Relaxed structures from a DFT study of Cl on O's site next to a vacancy of O in Al2O3 (R-3c)

They can include metastable forms and reference structures, such as a clean host or a free molecule. Learned potentials proposed many of the starting structures, and made any amorphous part.

A periodic cell (Al76ClO112, charge +2, net moment 1 μB), relaxed in HSE06:
189
Lattice="4.7529 10.9763 -4.3267 7.1293 -9.6043 -4.3267 -11.8822 -1.372 -4.3267" pbc="T T T"
O -0.729 -1.485 -11.902
O 1.644 0.117 -11.903
O -0.932 1.374 -11.88
Al -0.004 -0.006 -11.06
Al 0.01 -2.745 -10.575
Al -2.376 1.376 -10.56
Al 2.377 1.371 -10.578
O -1.62 -5.324 -9.704
O -3.823 -4.119 -9.733
O 0.931 -4.116 -9.734
O 3.115 -2.864 -9.741
O -1.645 -2.843 -9.736
O -4.026 -1.261 -9.736
O 0.728 -1.262 -9.749
O 5.486 -1.264 -9.74
O -1.454 0.002 -9.731
O 3.299 0 -9.739
O -4.023 1.258 -9.73
O 0.734 1.262 -9.728
O 5.474 1.255 -9.741
O -1.646 2.855 -9.721
O 3.103 2.855 -9.73
O -3.826 4.114 -9.725
O 0.927 4.113 -9.722
O -1.647 5.375 -9.721
Al -4.769 -5.471 -8.873
Al 0.029 -5.477 -8.872
Al -2.377 -1.369 -8.895
Al 2.379 -1.388 -8.928
Al 7.134 -1.369 -8.902
Al -4.736 2.743 -8.888
Al -0.001 2.742 -8.897
Al 4.754 2.74 -8.928
Al -2.373 6.858 -8.888
Al -2.375 -4.101 -8.39
Al 2.381 -4.123 -8.417
Al -4.731 0.015 -8.409
Al -0.015 -0.014 -8.432
Al 4.765 -0.018 -8.429
Al 9.509 0 -8.42
Al -2.364 4.117 -8.399
Al 2.384 4.127 -8.412
Al -4.755 8.23 -8.397
Al -4.76 -8.226 -8.334
O -0.93 -9.602 -7.584
O -3.103 -8.34 -7.565
O -0.733 -6.746 -7.577
O -3.298 -5.487 -7.569
O 1.456 -5.492 -7.571
O -5.488 -4.226 -7.569
O -0.726 -4.226 -7.561
O 4.02 -4.222 -7.566
O -3.108 -2.626 -7.571
O 1.645 -2.649 -7.581
O 6.405 -2.632 -7.57
O -5.666 -1.369 -7.582
O -0.923 -1.374 -7.575
O 3.834 -1.388 -7.591
O 8.585 -1.366 -7.575
O 1.642 -0.16 -7.61
O -3.096 -0.105 -7.572
O 6.402 -0.115 -7.574
O -5.483 1.488 -7.578
O -0.698 1.48 -7.559
O 4.024 1.49 -7.568
O 8.78 1.478 -7.568
O -3.285 2.742 -7.564
O 6.218 2.734 -7.586
O -5.459 4.006 -7.566
O -0.703 3.997 -7.558
O 8.761 3.999 -7.55
O -7.854 5.6 -7.57
O -3.091 5.598 -7.563
O 1.656 5.608 -7.571
O -5.67 6.857 -7.567
O -0.916 6.863 -7.568
O -3.105 8.121 -7.576
O -5.487 -6.742 -7.546
O 1.495 2.742 -7.542
O 4.024 4 -7.543
Al 2.357 1.291 -6.867
Al -7.135 1.382 -6.755
Al -7.137 -6.862 -6.715
Al -2.372 -6.853 -6.72
Al 2.362 -6.872 -6.733
Al -4.753 -2.747 -6.729
Al -0.01 -2.746 -6.734
Al 4.762 -2.739 -6.733
Al 9.516 -2.694 -6.717
Al -2.362 1.376 -6.733
Al 7.148 1.357 -6.736
Al -4.738 5.492 -6.726
Al 0.01 5.499 -6.736
Al 4.762 5.515 -6.742
Al -2.381 9.604 -6.744
Al 2.368 -9.607 -6.258
Al -7.132 -1.384 -6.252
Al -2.386 -1.372 -6.257
Al 2.375 -1.441 -6.298
Al 7.143 -1.378 -6.257
Al 0.03 2.74 -6.251
Al 4.841 2.762 -6.312
Al 2.371 6.913 -6.288
Al -4.756 -5.489 -6.233
Al 0 -5.482 -6.244
Al 4.676 -5.439 -6.236
Al -4.751 2.744 -6.246
Al 7.139 6.846 -6.242
Al -2.366 6.856 -6.249
Al -9.49 2.853 -6.086
O 3.192 0.066 -5.502
O 3.086 -8.122 -5.408
O 0.909 -6.86 -5.408
O -1.646 -5.602 -5.403
O 3.07 -5.594 -5.401
O 7.827 -5.602 -5.384
O -8.775 -4.008 -5.404
O -4.027 -4.002 -5.409
O 0.724 -4 -5.406
O 5.47 -4.001 -5.399
O 3.299 -2.751 -5.407
O -6.214 -2.746 -5.415
O -1.457 -2.736 -5.414
O -8.793 -1.473 -5.429
O -4.035 -1.48 -5.416
O 0.737 -1.484 -5.419
O 5.502 -1.502 -5.417
O -6.425 0.118 -5.436
O -1.653 0.112 -5.415
O 1.02 1.317 -5.44
O -8.606 1.391 -5.417
O -3.832 1.374 -5.409
O 5.683 1.383 -5.425
O -6.418 2.638 -5.424
O -1.616 2.624 -5.394
O -4.019 4.221 -5.402
O 0.775 4.236 -5.404
O 5.482 4.233 -5.407
O -1.44 5.475 -5.397
O 3.336 5.574 -5.442
O 0.742 6.744 -5.402
O 5.499 6.756 -5.4
O 3.105 8.36 -5.414
O 0.916 9.606 -5.414
O 5.576 -6.828 -5.34
Al -2.376 -4.109 -4.582
Al 2.362 -4.113 -4.555
Al -9.524 -0.003 -4.562
Al -4.77 -0.001 -4.579
Al -0.043 -0.036 -4.573
Al 4.857 -0.026 -4.59
Al -2.378 4.104 -4.564
Al 2.414 4.376 -4.588
Al 4.75 8.236 -4.562
Al 4.712 -8.247 -4.533
Al 2.461 0.958 -4.176
Al 2.373 -6.855 -4.088
Al 4.743 -2.754 -4.081
Al -4.758 -2.739 -4.091
Al -0.001 -2.749 -4.091
Al -7.136 1.376 -4.092
Al -2.407 1.364 -4.094
Al -0.033 5.498 -4.073
Al 4.813 5.52 -4.082
O -0.921 -4.105 -3.259
O -3.11 -2.846 -3.252
O -5.492 -1.257 -3.258
O 4.014 -1.25 -3.261
O -3.315 0 -3.251
O -5.493 1.259 -3.256
O 4.027 1.255 -3.322
Cl 1.615 2.722 -3.306
O 3.82 4.144 -3.286
O 1.646 -5.382 -3.24
O 3.828 -4.12 -3.237
O 1.645 -2.873 -3.239
O -0.745 -1.267 -3.249
O 1.429 -0.104 -3.246
O -0.766 1.236 -3.229
O -3.11 2.856 -3.237
O -0.945 4.114 -3.216
O 1.646 5.392 -3.215
Al -2.395 -1.358 -2.408
Al 2.379 -1.429 -2.366
Al -0.283 2.709 -2.25
Al -0.023 -0.037 -1.904
O 0.92 -1.38 -1.071
O -1.665 -0.103 -1.076
O 0.669 1.482 -1.065

A periodic cell (Al76ClO112, charge +1), relaxed in HSE06:
189
Lattice="4.7529 10.9763 -4.3267 7.1293 -9.6043 -4.3267 -11.8822 -1.372 -4.3267" pbc="T T T"
O -0.726 -1.48 -11.905
O 1.643 0.108 -11.907
O -0.936 1.389 -11.895
Al -0.007 0.012 -11.067
Al 0.008 -2.737 -10.569
Al -2.376 1.38 -10.561
Al 2.375 1.374 -10.584
O -1.617 -5.319 -9.702
O -3.818 -4.106 -9.726
O 0.928 -4.111 -9.73
O 3.11 -2.86 -9.739
O -1.642 -2.837 -9.734
O -4.02 -1.259 -9.735
O 0.73 -1.255 -9.741
O 5.486 -1.265 -9.739
O -1.454 0.006 -9.735
O 3.299 -0.002 -9.748
O -4.024 1.259 -9.727
O 0.728 1.262 -9.738
O 5.477 1.256 -9.742
O -1.652 2.858 -9.722
O 3.102 2.857 -9.738
O -3.832 4.116 -9.726
O 0.922 4.118 -9.731
O -1.65 5.378 -9.723
Al -4.756 -5.466 -8.867
Al 0.025 -5.477 -8.871
Al -2.373 -1.363 -8.895
Al 2.382 -1.373 -8.918
Al 7.132 -1.383 -8.898
Al -4.751 2.743 -8.892
Al -0.001 2.747 -8.903
Al 4.75 2.739 -8.904
Al -2.373 6.859 -8.888
Al -4.752 -8.197 -8.43
Al -2.371 -4.096 -8.392
Al 2.376 -4.114 -8.415
Al -4.741 0.009 -8.411
Al 0.002 -0.002 -8.424
Al 4.764 -0.01 -8.428
Al 9.505 -0.005 -8.413
Al -2.373 4.118 -8.404
Al 2.38 4.126 -8.421
Al -4.749 8.225 -8.404
O -0.93 -9.606 -7.582
O -3.109 -8.351 -7.572
O -0.734 -6.743 -7.573
O 1.455 -5.487 -7.568
O -5.485 -4.221 -7.566
O -0.723 -4.219 -7.558
O 4.015 -4.217 -7.565
O -3.102 -2.621 -7.564
O 1.647 -2.635 -7.58
O 6.413 -2.646 -7.57
O -5.662 -1.375 -7.576
O -0.918 -1.366 -7.568
O 3.84 -1.387 -7.593
O 8.589 -1.37 -7.575
O -3.098 -0.105 -7.568
O 1.658 -0.121 -7.591
O 6.406 -0.121 -7.574
O -5.488 1.484 -7.572
O -0.721 1.482 -7.57
O 4.034 1.477 -7.594
O 8.776 1.476 -7.568
O -3.298 2.745 -7.566
O 1.458 2.746 -7.579
O 6.206 2.739 -7.57
O -5.476 4.003 -7.564
O -0.72 4.002 -7.563
O 4.023 4.004 -7.567
O 8.756 4.001 -7.551
O -7.854 5.599 -7.569
O -3.099 5.599 -7.563
O 1.652 5.604 -7.569
O -5.672 6.856 -7.565
O -0.919 6.861 -7.565
O -3.103 8.119 -7.576
O -5.495 -6.74 -7.549
O -3.291 -5.459 -7.538
Al 2.386 1.371 -6.81
Al -7.134 -6.862 -6.719
Al -2.384 -6.856 -6.73
Al 2.36 -6.87 -6.724
Al -4.752 -2.745 -6.723
Al -0.002 -2.744 -6.733
Al 4.767 -2.734 -6.735
Al 9.512 -2.716 -6.727
Al -7.147 1.377 -6.742
Al -2.374 1.379 -6.741
Al 7.131 1.365 -6.73
Al -4.746 5.489 -6.726
Al 0.004 5.491 -6.726
Al 4.759 5.496 -6.738
Al -2.382 9.604 -6.74
Al 2.366 -9.607 -6.251
Al -7.134 -1.376 -6.252
Al -2.384 -1.373 -6.253
Al 2.386 -1.414 -6.292
Al 7.146 -1.375 -6.254
Al 0.01 2.734 -6.263
Al 4.769 2.739 -6.262
Al 2.373 6.889 -6.268
Al -4.757 -5.487 -6.238
Al -0.006 -5.486 -6.24
Al 4.69 -5.423 -6.232
Al -4.76 2.741 -6.248
Al -2.368 6.854 -6.247
Al 7.133 6.851 -6.241
Al -9.52 2.859 -6.087
O 3.175 0.045 -5.474
O 3.088 -8.125 -5.402
O 0.912 -6.862 -5.407
O 5.574 -6.836 -5.365
O -1.648 -5.597 -5.4
O 3.076 -5.594 -5.4
O -8.772 -4.007 -5.408
O -4.031 -3.997 -5.399
O 0.724 -4.005 -5.403
O 5.475 -3.994 -5.398
O 3.299 -2.753 -5.411
O -6.213 -2.741 -5.408
O -1.456 -2.733 -5.401
O -8.798 -1.479 -5.427
O -4.031 -1.478 -5.409
O 0.74 -1.503 -5.423
O 5.503 -1.501 -5.417
O -6.421 0.116 -5.421
O -1.645 0.112 -5.398
O 0.934 1.313 -5.432
O -8.605 1.389 -5.405
O -3.834 1.367 -5.411
O 5.685 1.366 -5.416
O -6.415 2.637 -5.413
O -1.637 2.627 -5.405
O 3.11 2.603 -5.43
O -4.027 4.224 -5.404
O 0.754 4.22 -5.406
O 5.475 4.226 -5.403
O -1.444 5.478 -5.396
O 3.324 5.533 -5.435
O 0.74 6.74 -5.404
O 5.491 6.746 -5.4
O 3.111 8.356 -5.413
O 0.919 9.602 -5.41
O 7.871 -5.55 -5.301
Al 2.455 4.193 -4.668
Al -2.379 -4.112 -4.572
Al 2.366 -4.113 -4.557
Al -0.001 -0.054 -4.603
Al -9.535 -0.002 -4.567
Al -4.774 -0.002 -4.573
Al 4.834 -0.034 -4.577
Al -2.386 4.113 -4.567
Al 4.752 8.216 -4.553
Al 4.716 -8.247 -4.524
Al 2.489 1.128 -4.241
Al 2.364 -6.86 -4.079
Al 0 -2.756 -4.091
Al 4.748 -2.759 -4.084
Al -4.757 -2.742 -4.085
Al -7.142 1.374 -4.087
Al -2.403 1.35 -4.105
Al 0.004 5.466 -4.064
Al 4.778 5.495 -4.077
O -5.488 -1.26 -3.251
O 4.029 -1.265 -3.255
O 1.44 -0.05 -3.278
O 4.035 1.235 -3.274
O -5.492 1.259 -3.251
O 3.806 4.118 -3.262
O 1.644 -5.377 -3.239
O -0.921 -4.105 -3.248
O 3.825 -4.12 -3.239
O 1.644 -2.862 -3.243
O -3.105 -2.847 -3.245
O -0.733 -1.23 -3.245
O -3.312 -0.003 -3.247
Cl 1.501 2.723 -3.199
O -3.122 2.855 -3.243
O -0.971 4.091 -3.225
O 1.66 5.375 -3.224
Al -0.545 2.439 -2.481
Al -2.395 -1.36 -2.402
Al 2.392 -1.403 -2.397
Al 0.013 -0.087 -1.875
O 0.933 -1.409 -1.075
O -1.659 -0.103 -1.088
O 0.639 1.442 -1.067

A periodic cell (Al76ClO112, net moment 1 μB), relaxed in HSE06:
189
Lattice="4.7529 10.9763 -4.3267 7.1293 -9.6043 -4.3267 -11.8822 -1.372 -4.3267" pbc="T T T"
O -0.712 -1.489 -11.894
O 1.638 0.101 -11.905
O -0.92 1.373 -11.895
Al -0.005 0.001 -11.05
Al 0.007 -2.738 -10.583
Al -2.383 1.371 -10.569
Al 2.366 1.378 -10.578
O 3.115 -2.809 -9.765
O -1.65 -5.37 -9.74
O -3.827 -4.116 -9.727
O 0.934 -4.101 -9.75
O -1.639 -2.853 -9.735
O -4.024 -1.267 -9.717
O 0.733 -1.251 -9.741
O 5.498 -1.256 -9.739
O -1.45 0.001 -9.722
O 3.307 0.017 -9.75
O 5.493 1.248 -9.717
O -4.024 1.253 -9.722
O 0.723 1.261 -9.737
O 3.081 2.848 -9.726
O -1.652 2.854 -9.733
O -3.829 4.119 -9.731
O 0.899 4.112 -9.734
O -1.654 5.379 -9.739
Al -4.751 -5.484 -8.886
Al -0.003 -5.44 -8.851
Al -2.371 -1.375 -8.894
Al 7.138 -1.4 -8.87
Al 2.379 -1.323 -8.899
Al -4.749 2.743 -8.907
Al -0.01 2.739 -8.891
Al -2.377 6.862 -8.905
Al 4.721 2.725 -8.843
Al 2.432 -3.997 -8.496
Al -4.773 -8.223 -8.417
Al -2.381 -4.12 -8.413
Al -4.749 -0.007 -8.412
Al -0.004 0 -8.41
Al 4.77 -0.001 -8.411
Al 9.525 -0.013 -8.391
Al -2.377 4.115 -8.417
Al 2.363 4.113 -8.398
Al -4.746 8.224 -8.418
O -0.951 -9.601 -7.594
O -3.131 -8.357 -7.577
O -0.847 -6.756 -7.614
O -5.49 -6.745 -7.572
O -3.32 -5.481 -7.566
O -5.489 -4.222 -7.568
O -0.726 -4.225 -7.576
O 4.133 -4.155 -7.619
O -3.1 -2.638 -7.573
O 1.655 -2.581 -7.587
O 6.429 -2.624 -7.565
O -5.674 -1.371 -7.558
O -0.915 -1.379 -7.569
O 3.841 -1.353 -7.575
O 8.603 -1.38 -7.556
O -3.104 -0.117 -7.564
O 1.649 -0.091 -7.578
O 6.417 -0.115 -7.566
O -5.48 1.483 -7.569
O -0.732 1.481 -7.57
O 4.018 1.468 -7.564
O -3.299 2.732 -7.585
O 1.442 2.742 -7.567
O -5.484 4 -7.587
O -0.733 4.004 -7.572
O 8.772 4.012 -7.568
O -7.847 5.6 -7.574
O -3.095 5.619 -7.595
O 1.64 5.603 -7.568
O -5.665 6.858 -7.585
O -0.916 6.866 -7.573
O -3.092 8.139 -7.582
Cl 1.621 -8.086 -7.466
O 8.809 1.449 -7.515
O 6.193 2.722 -7.524
O 3.975 3.986 -7.512
Al 2.317 -5.966 -7.075
Al -7.131 1.37 -6.788
Al -4.743 5.482 -6.772
Al -7.143 -6.867 -6.737
Al -2.431 -6.865 -6.719
Al -4.75 -2.752 -6.736
Al 0.018 -2.764 -6.733
Al 4.776 -2.714 -6.726
Al 9.522 -2.744 -6.724
Al -2.376 1.37 -6.727
Al 2.373 1.376 -6.727
Al 7.138 1.372 -6.72
Al 0.001 5.486 -6.729
Al 4.766 5.472 -6.746
Al -2.365 9.625 -6.736
Al 4.811 -5.474 -6.261
Al -7.138 -1.374 -6.256
Al -2.352 -1.382 -6.263
Al 2.375 -1.366 -6.253
Al -0.004 2.742 -6.251
Al -9.529 2.765 -6.273
Al -4.759 2.757 -6.268
Al -2.361 6.878 -6.266
Al 7.129 6.851 -6.254
Al -0.04 -5.561 -6.17
Al -4.77 -5.486 -6.247
Al 7.147 -1.37 -6.239
Al 4.758 2.738 -6.233
Al 2.387 6.851 -6.246
Al 2.471 -9.646 -6.078
O 3.099 -5.534 -5.462
O -8.663 1.341 -5.471
O -3.968 4.249 -5.51
O 5.674 -6.858 -5.408
O -1.692 -5.607 -5.397
O 7.854 -5.598 -5.406
O -8.778 -4.003 -5.416
O -4.035 -4.008 -5.404
O 0.726 -3.998 -5.409
O 5.494 -3.994 -5.402
O -1.456 -2.752 -5.408
O -6.207 -2.733 -5.404
O 3.302 -2.733 -5.411
O -8.788 -1.487 -5.415
O -4.006 -1.514 -5.425
O 0.724 -1.479 -5.411
O 5.489 -1.478 -5.407
O -6.423 0.129 -5.413
O -1.663 0.11 -5.405
O 3.098 0.109 -5.406
O -3.849 1.368 -5.404
O 0.913 1.369 -5.408
O 5.673 1.363 -5.389
O -1.65 2.63 -5.411
O 3.101 2.618 -5.398
O -6.441 2.667 -5.413
O 0.731 4.225 -5.414
O 5.481 4.225 -5.401
O -1.434 5.502 -5.428
O 3.3 5.487 -5.403
O 0.741 6.743 -5.403
O 5.484 6.745 -5.414
O 3.122 8.332 -5.411
O 0.957 9.545 -5.377
O 3.14 -8.216 -5.256
O 0.813 -6.851 -5.216
Al -2.386 -4.115 -4.562
Al -4.725 -0.08 -4.638
Al -9.573 -0.044 -4.574
Al -0.014 0.001 -4.572
Al 4.748 -0.003 -4.568
Al -2.356 4.14 -4.594
Al 2.377 4.11 -4.58
Al 4.763 8.225 -4.574
Al 4.763 -8.239 -4.537
Al 2.37 -4.098 -4.547
Al 2.353 -6.913 -4.169
Al -7.382 1.404 -4.217
Al -4.754 -2.755 -4.079
Al -0.003 -2.747 -4.094
Al 4.751 -2.744 -4.088
Al -2.4 1.401 -4.063
Al 2.365 1.368 -4.091
Al 0.014 5.489 -4.087
Al 4.75 5.489 -4.099
O -0.921 -4.126 -3.25
O -5.466 -1.226 -3.252
O 4.019 1.254 -3.252
O -3.096 2.949 -3.272
O 1.639 2.856 -3.258
O 3.827 4.114 -3.256
O 1.67 -5.374 -3.243
O 3.833 -4.11 -3.248
O -3.104 -2.855 -3.243
O 1.645 -2.85 -3.247
O -0.728 -1.264 -3.25
O 4.023 -1.259 -3.245
O -3.301 0 -3.226
O 1.446 0.002 -3.245
O -0.745 1.26 -3.244
O -0.884 4.117 -3.248
O 1.657 5.38 -3.246
Al -2.357 -1.385 -2.401
Al 2.369 -1.373 -2.408
Al 0.004 2.735 -2.41
Al -0.012 -0.01 -1.929
O 0.921 -1.374 -1.087
O -1.643 -0.129 -1.071
O 0.701 1.475 -1.091

A periodic cell (Al76ClO112, charge +2, net moment 1 μB), relaxed in DD-r2SCAN (32.2% exact exchange):
189
Lattice="4.7188 10.8976 -4.2966 7.0782 -9.5354 -4.2966 -11.797 -1.3622 -4.2966" pbc="T T T"
O -0.723 -1.473 -11.821
O 1.633 0.115 -11.821
O -0.923 1.364 -11.798
Al -0.003 -0.006 -10.984
Al 0.011 -2.725 -10.504
Al -2.358 1.366 -10.488
Al 2.361 1.361 -10.507
O -3.795 -4.09 -9.666
O 0.925 -4.086 -9.667
O -1.632 -2.822 -9.669
O 3.093 -2.843 -9.674
O -3.996 -1.252 -9.67
O 0.724 -1.254 -9.683
O 5.448 -1.256 -9.673
O -1.444 0.001 -9.664
O 3.276 0 -9.672
O -3.993 1.249 -9.664
O 5.436 1.247 -9.674
O 0.73 1.253 -9.662
O -1.633 2.834 -9.655
O 3.083 2.834 -9.664
O -3.799 4.084 -9.659
O 0.92 4.084 -9.656
O -1.633 5.337 -9.655
O -1.607 -5.287 -9.638
Al 2.363 -1.378 -8.867
Al 4.721 2.721 -8.865
Al -4.734 -5.432 -8.811
Al 0.03 -5.437 -8.811
Al -2.359 -1.36 -8.833
Al 7.084 -1.359 -8.84
Al -4.701 2.723 -8.827
Al 0 2.723 -8.835
Al -2.355 6.808 -8.826
Al 2.365 -4.093 -8.36
Al -4.696 0.015 -8.353
Al -0.014 -0.015 -8.375
Al 4.731 -0.017 -8.372
Al 9.442 0 -8.363
Al 2.367 4.097 -8.356
Al -4.725 -8.167 -8.279
Al -2.356 -4.071 -8.334
Al -2.346 4.088 -8.343
Al -4.72 8.17 -8.341
O 1.631 -0.158 -7.558
O -0.921 -9.533 -7.532
O -3.08 -8.28 -7.514
O -5.447 -6.695 -7.495
O -0.727 -6.699 -7.525
O 1.447 -5.453 -7.52
O -3.272 -5.448 -7.517
O -5.448 -4.195 -7.517
O -0.72 -4.195 -7.51
O 3.992 -4.192 -7.515
O -3.085 -2.608 -7.52
O 1.634 -2.631 -7.529
O 6.359 -2.613 -7.519
O -5.624 -1.36 -7.531
O -0.915 -1.364 -7.524
O 3.809 -1.379 -7.54
O 8.525 -1.356 -7.523
O -3.073 -0.104 -7.521
O 6.356 -0.114 -7.523
O -5.443 1.477 -7.526
O -0.693 1.468 -7.508
O 3.996 1.479 -7.516
O 8.718 1.466 -7.517
O -3.26 2.722 -7.513
O 1.485 2.722 -7.492
O 6.174 2.715 -7.534
O -5.419 3.977 -7.515
O -0.698 3.969 -7.507
O 3.995 3.972 -7.491
O 8.698 3.971 -7.499
O -7.797 5.559 -7.519
O -3.068 5.557 -7.511
O 1.645 5.567 -7.519
O -5.628 6.807 -7.515
O -0.908 6.814 -7.516
O -3.083 8.063 -7.524
Al 2.341 1.282 -6.819
Al -7.085 -6.813 -6.668
Al -2.354 -6.804 -6.674
Al 2.346 -6.823 -6.686
Al -4.717 -2.727 -6.682
Al -0.008 -2.726 -6.687
Al 4.729 -2.719 -6.686
Al 9.449 -2.674 -6.671
Al 7.098 1.347 -6.689
Al -7.082 1.371 -6.707
Al -2.345 1.366 -6.687
Al -4.703 5.452 -6.679
Al 0.011 5.459 -6.69
Al 4.729 5.476 -6.696
Al -2.363 9.535 -6.697
Al 2.359 -1.43 -6.256
Al 4.806 2.741 -6.269
Al 2.352 -9.539 -6.216
Al -4.721 -5.449 -6.192
Al 0.001 -5.442 -6.203
Al 4.644 -5.4 -6.194
Al -7.079 -1.374 -6.21
Al -2.367 -1.363 -6.215
Al 7.093 -1.368 -6.215
Al -4.716 2.724 -6.204
Al 0.03 2.72 -6.21
Al -2.348 6.806 -6.208
Al 7.089 6.797 -6.2
Al 2.355 6.863 -6.245
Al -9.42 2.832 -6.046
O 3.17 0.065 -5.465
O 3.065 -8.064 -5.371
O 0.903 -6.811 -5.372
O -1.633 -5.561 -5.367
O 3.049 -5.554 -5.364
O -8.71 -3.98 -5.367
O -3.996 -3.974 -5.373
O 0.721 -3.972 -5.369
O 5.432 -3.974 -5.363
O -6.169 -2.726 -5.378
O -1.446 -2.716 -5.378
O 3.275 -2.732 -5.371
O -8.728 -1.461 -5.393
O -4.004 -1.469 -5.379
O 0.734 -1.472 -5.382
O 5.464 -1.491 -5.38
O -6.377 0.116 -5.399
O -1.64 0.111 -5.378
O 1.012 1.306 -5.405
O -8.543 1.381 -5.38
O -3.805 1.364 -5.373
O 5.643 1.373 -5.388
O -6.37 2.62 -5.387
O -1.603 2.606 -5.357
O -3.988 4.19 -5.366
O 0.771 4.206 -5.369
O 5.444 4.201 -5.37
O -1.429 5.436 -5.361
O 3.313 5.534 -5.405
O 0.738 6.696 -5.366
O 5.461 6.708 -5.364
O 3.084 8.299 -5.377
O 0.909 9.537 -5.378
O 5.537 -6.779 -5.304
O 7.772 -5.561 -5.348
Al -2.358 -4.08 -4.551
Al 4.823 -0.026 -4.559
Al 2.398 4.344 -4.557
Al 4.679 -8.188 -4.502
Al 2.346 -4.084 -4.523
Al -9.455 -0.003 -4.53
Al -4.735 -0.002 -4.547
Al -0.042 -0.036 -4.542
Al -2.36 4.074 -4.533
Al 4.717 8.176 -4.53
Al 2.357 -6.805 -4.062
Al -4.723 -2.72 -4.064
Al 0 -2.729 -4.065
Al 4.71 -2.735 -4.055
Al 2.445 0.95 -4.15
Al -7.083 1.366 -4.065
Al -2.389 1.354 -4.067
Al 4.78 5.48 -4.056
Al -0.031 5.459 -4.046
O 3.999 1.245 -3.299
Cl 1.604 2.7 -3.285
O 3.795 4.114 -3.264
O 1.635 -5.344 -3.218
O -0.913 -4.076 -3.237
O 3.802 -4.09 -3.216
O 1.633 -2.852 -3.218
O -3.087 -2.825 -3.23
O -0.739 -1.26 -3.228
O -5.452 -1.249 -3.236
O 3.985 -1.242 -3.24
O 1.42 -0.104 -3.225
O -3.289 0 -3.229
O -0.76 1.227 -3.207
O -5.453 1.25 -3.234
O -3.088 2.834 -3.216
O -0.936 4.085 -3.194
O 1.635 5.354 -3.194
Al 2.363 -1.419 -2.35
Al -2.377 -1.349 -2.392
Al -0.28 2.689 -2.235
Al -0.021 -0.037 -1.893
O 0.914 -1.371 -1.064
O -1.652 -0.102 -1.07
O 0.665 1.47 -1.058
